Relaxed crystal structures

BaTi2O5 (Cmce), relaxed in r2SCAN:
{"group": "Cmce", "cell": {"a": 5.758, "b": 10.214, "c": 14.358}, "sites": [["Ba", "8f", 0, 0.1632, 0.0782], ["Ti", "8f", 0, -0.0028, 0.3667], ["Ti", "8f", 0, 0.1716, 0.8203], ["O", "8e", 0.25, 0.2618, 0.25], ["O", "8f", 0, -0.0075, 0.2415], ["O", "8f", 0, 0.1696, 0.4043], ["O", "16g", 0.2438, 0.0888, 0.9105]]}
